Relaxed structures: amorphous Si49.5Al40.5Sr10 oxynitride with 30% N

A learned potential made each cell by melting and quenching, and set its density. DFT then relaxed only the atoms.

A cell of the glass (Al13N15O34Si17Sr3), relaxed in r2SCAN:
82
Lattice="10.1343 0 0 0 10.1343 0 0 0 10.1343" pbc="T T T"
N 3.652 4.07 0.06
N 2.947 6.817 0.342
Al 7.848 4.387 0.382
N 6.158 3.426 0.693
O 4.563 8.991 0.651
Al 6.812 1.632 0.994
Sr 0.628 1.801 0.99
Sr 0.126 7.084 0.977
Si 4.211 0.395 1.103
O 6.705 7.419 1.335
Si 4.612 4.12 1.504
O 2.671 0.321 1.641
O 8.754 4.999 1.708
O 8.343 1.279 1.802
N 5.444 1.009 2.045
O 4.827 5.609 2.021
Al 3.449 6.685 2.232
O 0.106 9.835 2.468
N 3.841 3.253 2.808
Si 8.728 0.172 2.947
O 1.985 7.815 2.895
Al 1.788 9.599 2.905
Al 6.478 7.732 3.053
O 7.843 8.971 3.09
O 2.327 5.362 3.201
N 1.044 2.823 3.312
O 4.549 7.743 3.296
Al 8.647 5.246 3.385
Al 5.027 2.094 3.523
Si 2.434 3.709 3.685
O 9.786 6.559 3.732
O 7.12 6.089 3.849
Al 1.334 6.574 4.037
O 2.147 0.202 4.415
N 8.878 1.044 4.428
Si 9.9 2.597 4.372
O 8.868 3.844 4.376
O 5.949 3.511 4.779
O 6.212 8.218 4.938
Si 4.671 7.793 4.968
N 4.72 1.244 5.069
Al 6.186 5.229 5.127
Sr 8.509 8.007 5.293
Si 3.4 0.317 5.388
N 2.511 3.804 5.581
N 4.495 6.168 5.613
O 1.771 6.464 5.695
O 3.74 8.874 5.742
N 0.181 2.156 6.052
Al 5.684 2.389 6.134
Si 8.896 1.164 6.152
Si 2.931 5.452 6.215
Si 1.734 2.58 6.613
O 7.397 1.847 6.708
N 6.824 5.687 6.829
O 2.759 1.106 6.863
N 8.57 10.019 7.329
Al 5.138 6.111 7.502
O 8.992 7.324 7.547
O 5.617 0.112 7.599
O 9.428 4.8 7.559
O 5.071 2.884 7.682
Si 8.187 5.856 7.803
N 3.378 5.57 7.872
Si 7.082 0.661 7.955
Al 3.973 0.343 8.167
O 1.369 3.067 8.155
Si 8.955 8.724 8.46
O 3.287 8.931 8.548
Si 0.184 4.095 8.712
O 5.304 7.181 9.06
O 7.477 8.595 9.202
O 7.128 1.254 9.428
Al 4.863 2.954 9.378
N 7.711 5.903 9.442
O 1.122 5.176 9.523
Si 2.807 5.364 9.492
O 10.113 8.868 9.502
O 4.124 1.249 9.73
O 9.267 3.406 9.739
Si 3.881 7.993 9.696
Si 6.814 7.274 9.911

A cell of the glass (Al14N14O33Si15Sr3), relaxed in r2SCAN:
79
Lattice="9.972 0 0 0 9.972 0 0 0 9.972" pbc="T T T"
Si 1.053 1.633 0.049
Al 6.996 6.618 0.023
O 3.861 7.905 0.319
O 6.352 4.949 0.396
Si 6.742 9.685 0.433
O 0.931 5.581 0.588
N 0.324 8.293 0.77
N 6.477 8.09 1.246
Si 0.235 6.747 1.435
N 7.022 0.91 1.541
N 0.472 1.228 1.616
Sr 3.531 3.575 1.75
O 8.618 6.469 1.8
Al 4.632 8.127 1.897
Sr 7.748 3.477 2.083
Al 0.554 9.459 2.174
Al 7.709 7.804 2.641
O 0.964 3.668 2.7
O 4.634 9.921 2.736
Si 6.039 0.99 2.882
Si 0.942 2.058 3.002
O 1.005 6.517 2.989
N 5.527 2.559 3.13
O 9.028 8.953 3.138
N 2.096 9.12 3.087
O 2.599 1.797 3.261
N 4.099 7.038 3.324
Si 3.186 0.293 3.606
Al 0.447 4.945 3.764
Al 2.37 7.485 3.798
O 5.726 4.911 4.137
O 8.721 4.861 4.058
N 6.867 7.265 4.138
O 6.861 0.433 4.213
Al 8.609 0.287 4.25
N 0.009 1.513 4.283
Si 5.359 6.516 4.342
Si 5.44 3.367 4.596
Al 8.015 6.157 4.996
N 3.583 0.328 5.309
O 3.993 3.327 5.292
O 1.242 4.739 5.275
O 2.031 7.858 5.58
O 6.557 2.839 5.696
O 9.348 7.048 5.819
O 4.966 6.596 5.967
O 8.933 9.906 6.019
Al 0.25 1.343 6.107
Al 3.347 2.041 6.2
Al 0.178 8.532 6.318
Si 2.794 9.15 6.306
O 9.29 3.011 6.533
Si 0.727 3.916 6.519
O 1.655 2.543 6.649
Sr 6.238 0.321 6.659
N 7.441 5.552 6.7
O 1.347 9.899 6.657
Al 7.615 3.673 6.79
Si 5.843 6.104 7.254
Al 9 6.394 7.516
O 4.273 1.65 7.611
O 3.65 8.702 7.621
O 0.399 5.047 7.679
O 5.182 4.758 7.968
O 9.788 8.021 8.026
O 7.252 3.211 8.444
N 5.928 7.301 8.48
Si 4.631 8.391 8.948
O 0.368 0.472 9.032
Si 5.974 3.921 9.133
Si 4.209 1.453 9.237
O 8.555 5.923 9.205
N 5.316 0.005 9.36
Al 0.012 4.716 9.4
Si 9.641 9.02 9.363
O 8.018 9.319 9.399
O 0.284 3.043 9.616
O 5.061 2.784 9.844
N 2.734 1.678 9.96

A cell of the glass (Al12N14O33Si16Sr4), relaxed in r2SCAN:
79
Lattice="10.0523 0 0 0 10.0523 0 0 0 10.0523" pbc="T T T"
N 9.056 0.479 0.41
Al 1.048 4.482 0.616
O 0.496 2.796 0.735
Si 0.548 9.652 0.708
O 5.903 1.292 0.792
Si 9.04 2.226 0.796
O 9.957 8.153 0.923
Si 5.144 2.732 1.039
O 2.444 7.432 1.206
Al 6.421 5.674 1.277
Al 5.921 9.721 1.358
O 3.662 2.27 1.638
N 6.025 3.975 1.835
N 5.351 7.137 1.825
O 4.16 9.431 1.799
Si 3.769 7.753 2.031
O 1.313 0.159 2.081
Al 3.036 0.727 2.335
O 1.342 5.057 2.261
O 8.537 2.365 2.371
Al 1.525 6.775 2.631
O 6.931 9.153 2.697
O 7.559 6.506 2.819
Al 7.152 3.209 3.132
Si 6.393 7.643 3.072
Sr 9.014 0.178 3.448
O 0.124 7.069 3.629
N 3.143 7.327 3.574
Sr 2.518 3.572 3.743
O 6.206 1.948 3.785
O 3.382 1.145 3.999
Al 8.8 6.179 4.075
O 7.981 4.486 4.446
N 5.767 7.684 4.674
Al 4.927 1.442 4.786
O 4.26 5.246 4.922
Si 4.143 6.951 4.858
O 8.428 1.844 5.549
O 0.767 3.451 5.543
O 5.574 0.15 5.834
Si 6.384 8.79 5.891
N 8.183 9.205 5.867
O 4.615 2.787 5.957
N 8.575 6.461 5.968
Si 7.837 4.906 6.1
Si 4.752 4.364 6.233
Si 9.638 2.748 6.366
N 3.496 7.32 6.393
O 6.269 4.869 6.542
O 0.648 8.036 6.51
Si 8.554 0.654 6.704
Si 9.041 7.934 6.746
Si 2.193 8.254 7.057
N 0.018 1.284 7.225
N 8.728 3.975 7.21
Sr 0.946 5.343 7.206
O 2.603 9.795 7.206
O 6.179 8.167 7.344
N 3.717 4.795 7.552
O 7.567 0.641 8.046
Si 3.693 6.507 7.963
Al 1.589 0.921 8.101
Sr 4.958 0.83 8.151
O 2.732 2.269 8.261
O 2.233 7.212 8.377
N 8.776 8.259 8.456
Si 3.422 3.629 8.837
Al 6.435 7.414 8.917
Al 8.438 4.533 9.085
O 4.775 6.88 9.053
Si 8.128 9.685 9.254
O 4.853 3.134 9.473
N 10.008 5.388 9.511
O 1.503 9.991 9.532
N 7.42 6.094 9.788
O 8.069 3.04 9.869
O 2.586 4.476 9.857
Al 9.222 6.977 9.851
O 6.681 9.034 9.887

A cell of the glass (Al13N15O34Si17Sr3), relaxed in r2SCAN:
82
Lattice="10.1343 0 0 0 10.1343 0 0 0 10.1343" pbc="T T T"
O 2.176 3.491 0.001
O 9.664 2.507 0.093
Si 3.599 2.51 0.304
O 7.153 5.727 0.565
N 10.104 9.82 0.561
Al 1.023 1.442 0.684
N 5.048 3.246 0.717
N 0.114 7.018 0.683
Si 6.308 7.175 0.675
Al 1.192 5.258 0.851
N 2.824 1.295 1.231
O 7.635 8.038 1.182
O 7.544 3.233 1.312
Si 0.791 8.478 1.393
Al 8.676 6.213 1.535
Si 3.416 7.033 1.468
O 9.704 4.649 1.565
N 2.508 8.586 1.747
Si 9.159 3.032 1.787
N 5.122 6.951 1.878
Al 8.628 9.346 1.917
N 2.439 5.776 2.093
O 4.937 9.964 2.115
O 0.331 2.113 2.206
Al 5.979 3.261 2.25
Si 3.279 10.128 2.168
O 9.997 8.561 2.76
N 7.569 0.218 3.005
Si 5.903 0.443 3.295
O 7.988 6.31 3.262
O 5.674 2.039 3.439
Al 5.999 6.233 3.421
O 8.568 2.751 3.455
O 6.067 4.489 3.517
O 2.915 0.217 3.787
Al 2.088 5.254 3.873
Si 8.404 1.24 4.142
O 0.275 5.409 4.219
O 2.492 3.651 4.519
Si 8.889 5.839 4.647
O 5.336 10.034 4.733
O 5.337 6.932 4.87
Al 6.696 3.522 5.04
O 2.724 6.413 5.041
Sr 0.881 8.602 4.958
N 9.596 0.526 5.09
Si 3.777 0.047 5.185
Sr 0.283 3.015 5.283
O 8.114 4.611 5.35
O 7.447 1.789 5.484
O 9.015 7.134 5.623
Si 3.98 7.175 5.687
O 3.372 8.698 5.714
Al 3.487 3.043 5.846
N 5.237 3.673 6.117
N 3.301 1.156 6.383
Al 8.422 0.431 6.494
O 7.529 9.127 7.019
Al 8.579 7.74 7.228
O 4.228 6.926 7.325
N 3.009 4.033 7.389
Si 4.643 4.383 7.493
O 0.067 3.308 7.824
Si 3.045 0.703 8.084
N 0.097 8.36 8.145
N 8.958 0.843 8.239
O 8.671 6.43 8.434
O 3.924 9.368 8.376
Al 1.598 3.992 8.468
Si 9.063 2.495 8.698
O 5.518 4.898 8.696
Si 4.248 7.791 8.725
Sr 6.295 0.489 8.827
N 1.542 0.727 8.821
O 7.531 3.031 8.767
Si 0.122 9.934 8.869
O 4.015 1.74 8.967
O 1.009 5.552 9.118
Si 10.099 6.888 9.067
O 5.766 7.894 9.423
Al 6.527 4.034 9.895
O 3.381 7.076 9.897

A cell of the glass (Al14N14O33Si15Sr3), relaxed in r2SCAN:
79
Lattice="9.972 0 0 0 9.972 0 0 0 9.972" pbc="T T T"
Si 3.6 0.267 0.271
O 2.79 4.242 0.469
O 4.259 8.773 0.539
Al 8.632 2.516 0.844
O 6.826 2.581 1.039
O 6.537 7.235 1.324
Al 9.518 9.473 1.321
O 9.365 3.941 1.53
N 4.756 5.289 1.488
Si 0.815 6.907 1.489
O 0.993 8.527 1.532
N 3.005 0.938 1.62
O 2.36 6.495 1.724
O 8.843 1.049 1.924
Si 3.122 5.014 1.875
Si 5.989 6.089 2.371
Al 6.303 3.222 2.675
O 4.616 2.831 2.828
Si 8.885 4.791 2.839
N 9.728 6.403 2.806
N 7.16 4.89 2.857
Sr 3.296 8.508 2.935
O 8.883 8.923 2.915
Si 3.502 1.662 3.015
O 2.443 4.558 3.249
Si 8.174 0.503 3.421
O 6.751 9.543 3.671
N 5.311 6.833 3.841
O 2.105 2.038 3.905
N 7.187 2.032 3.916
Si 9.263 7.673 3.912
Al 1.38 3.61 4.232
N 9.481 3.884 4.222
N 4.065 0.651 4.287
Al 5.825 0.809 4.616
N 9.314 0.911 4.67
O 7.984 7.258 4.798
Si 8.615 2.506 4.929
Al 6.424 8.132 4.904
O 0.273 8.39 5.047
Si 4.846 6.005 5.287
Al 2.891 1.484 5.54
O 5.351 4.496 5.787
O 2.05 3.539 5.888
Si 0.035 9.863 5.864
N 3.361 6.404 6.033
O 6.05 9.669 6.006
O 5.821 7.027 6.31
N 1.632 0.356 6.443
Sr 8.067 5.284 6.418
N 8.421 2.814 6.546
Al 2.291 5.091 6.709
O 4.308 1.835 6.776
Al 4.688 3.541 7.148
N 8.873 9.927 7.237
Al 4.346 7.292 7.327
O 0.747 5.571 7.466
O 3.89 9.02 7.522
Al 5.384 0.304 7.575
Si 2.262 9.42 7.732
Si 8.426 1.656 7.764
O 8.837 7.294 7.948
O 3.34 4.399 7.964
O 6.783 1.39 8.127
O 1.477 8.031 8.069
Si 0.399 6.851 8.392
Si 8.218 8.801 8.374
O 6.541 8.701 8.592
O 5.521 3.756 8.767
O 4.731 6.59 8.912
Sr 1.53 2.784 9.006
O 2.342 0.298 9.123
N 9.162 2.131 9.182
O 4.77 1.028 9.347
Al 6.048 2.254 9.495
Al 4.296 4.916 9.574
Al 5.619 7.807 9.94
O 8.768 9.04 9.851
O 0.378 6.44 9.959

A cell of the glass (Al13N15O34Si17Sr3), relaxed in r2SCAN:
82
Lattice="10.1343 0 0 0 10.1343 0 0 0 10.1343" pbc="T T T"
Al 5.426 0.261 0.078
O 7.641 4.257 0.261
Al 9.423 4.476 0.451
O 0.315 1.761 0.577
O 5.609 1.909 0.625
Si 9.127 0.854 0.75
O 1.429 8.172 0.789
O 6.669 6.829 1.247
O 5.763 9.515 1.547
Sr 3.408 2.351 1.553
O 3.943 4.875 1.567
O 9.636 4.193 2.117
N 8.236 0.88 2.179
Si 1.449 8.511 2.381
Si 6.888 9.937 2.585
O 10.054 8.754 2.836
Si 6.693 6.968 2.874
N 2.595 9.587 3.027
Si 4.277 5.154 3.111
O 2.077 7.156 3.199
O 7.656 5.724 3.412
N 4.983 6.765 3.365
N 7.414 8.499 3.401
Si 8.906 4.618 3.487
Al 3.698 8.099 3.714
O 6.506 0.87 3.816
Si 8.095 1.531 3.789
N 5.038 3.823 3.908
O 2.805 4.782 3.988
N 8 3.237 4.134
Si 9.016 8.916 4.087
O 10.101 5.186 4.404
Al 1.511 5.972 4.433
O 2.915 1.71 4.578
Si 2.65 0.08 4.679
N 9.008 0.435 4.741
Si 6.439 3.698 4.814
Al 3.488 3.34 4.953
O 4.018 9.267 5.038
O 9.443 7.833 5.19
O 6.145 2.397 5.909
N 1.437 9.698 5.852
N 2.167 6.716 5.999
Sr 6.154 9.898 6.124
N 6.505 4.797 6.199
Al 10.013 0.574 6.357
N 3.278 3.934 6.696
Al 9.033 7.101 6.694
O 7.236 7.377 6.705
Si 1.676 8.23 6.814
Si 3.081 5.653 7.032
O 9.52 5.365 7.124
O 0.181 2.196 7.183
Si 6.354 3.414 7.197
Si 6.197 6.195 7.151
O 4.564 6.41 7.18
O 8.595 0.024 7.369
O 3.723 1.21 7.528
Al 9.385 3.646 7.513
O 2.95 8.669 7.823
O 7.777 3.166 7.905
N 0.324 7.738 7.878
Si 3.718 2.838 8.008
Si 2.944 0.047 8.46
N 5.315 3.245 8.48
O 2.305 5.739 8.504
Al 0.493 5.884 8.493
O 1.418 0.468 8.679
O 6.441 6.099 8.762
O 6.424 9.879 8.816
Si 8.028 0.033 8.864
Al 0.987 2.146 9.035
O 0.139 3.868 9.11
O 2.651 2.814 9.251
O 8.054 1.533 9.701
Al 6.694 2.876 9.766
Al 0.014 8.072 9.809
O 3.777 10.048 9.846
N 9.432 6.275 9.965
Al 7.545 6.056 10.096
Sr 4.093 6.719 10.079
N 9.004 9.472 10.066
